Relaxed structures: Fd-3m Co3O4(100) on C2/m Al2O3(100)

1 cell of Co3O4(100) on 2 of Al2O3(100), with [01-1] along [001]; the film is strained by +2.3% and −1.1% in the plane and −0.7% along its normal. The learned potential PET-MAD placed the film on the substrate, for up to three pairs of terminations. DFT then relaxed up to 6 Å on each side of the interface, with the rest of the substrate held and the rest of the film rigid, and the same atoms of each slab alone.

The strained slab of Fd-3m Co3O4(100) alone (33 Co and 44 O atoms), relaxed in r2SCAN+rVV10:
77
Lattice="0 5.6097 0 -5.8057 0 0 0 0 35.84" pbc="T T F"
O -1.868 1.231 6.808
Co -3.064 0.043 7.051
O -4.118 4.327 7.105
Co -1.49 2.422 8.079
O -3.089 0.006 8.896
Co -4.381 4.194 8.911
O -5.613 5.606 8.935
Co -4.379 1.351 9.014
O -5.667 2.783 9.006
O -3.082 2.788 9.064
Co -1.408 5.578 9.886
O -4.391 1.56 10.894
Co -0.04 2.794 10.942
O -4.396 4.035 10.853
O -1.49 1.535 11.036
Co -2.94 2.794 10.951
O -1.492 4.044 11.038
Co -4.398 5.582 11.971
O -2.792 2.796 12.835
O -0.188 2.796 12.835
Co -1.49 1.393 12.938
Co -1.49 4.198 12.938
O -2.792 5.6 13.041
O -0.188 5.6 13.041
Co -4.393 2.796 13.934
O -1.49 1.249 14.828
O -1.49 4.342 14.828
Co -2.942 5.6 14.931
Co -0.039 5.6 14.931
O -4.393 1.249 15.034
O -4.393 4.342 15.034
Co -1.49 2.796 15.927
O -5.695 5.6 16.821
O -3.091 5.6 16.821
Co -4.393 1.393 16.924
Co -4.393 4.198 16.924
O -5.695 2.796 17.026
O -3.091 2.796 17.026
Co -1.49 5.6 17.92
O -4.393 1.538 18.814
O -4.393 4.053 18.814
Co -2.942 2.796 18.916
Co -0.039 2.796 18.916
O -1.49 1.538 19.019
O -1.49 4.053 19.019
Co -4.393 5.6 19.913
O -2.792 2.796 20.806
O -0.188 2.796 20.806
Co -1.49 1.393 20.909
Co -1.49 4.198 20.909
O -2.792 5.6 21.012
O -0.188 5.6 21.012
Co -4.393 2.796 21.905
O -1.49 1.249 22.799
O -1.49 4.342 22.799
Co -2.942 5.6 22.902
Co -0.039 5.6 22.902
O -4.393 1.249 23.005
O -4.393 4.342 23.005
Co -1.49 2.796 23.898
O -5.695 5.6 24.792
O -3.091 5.6 24.792
Co -4.393 1.393 24.895
Co -4.393 4.198 24.895
O -5.695 2.796 24.997
O -3.091 2.796 24.997
Co -1.49 5.6 25.891
O -4.393 1.538 26.785
O -4.393 4.053 26.785
Co -2.942 2.796 26.887
Co -0.039 2.796 26.887
O -1.49 1.538 26.99
O -1.49 4.053 26.99
Co -4.393 5.6 27.884
O -2.792 2.796 28.777
Co -1.49 1.393 28.88
O -0.188 5.6 28.983
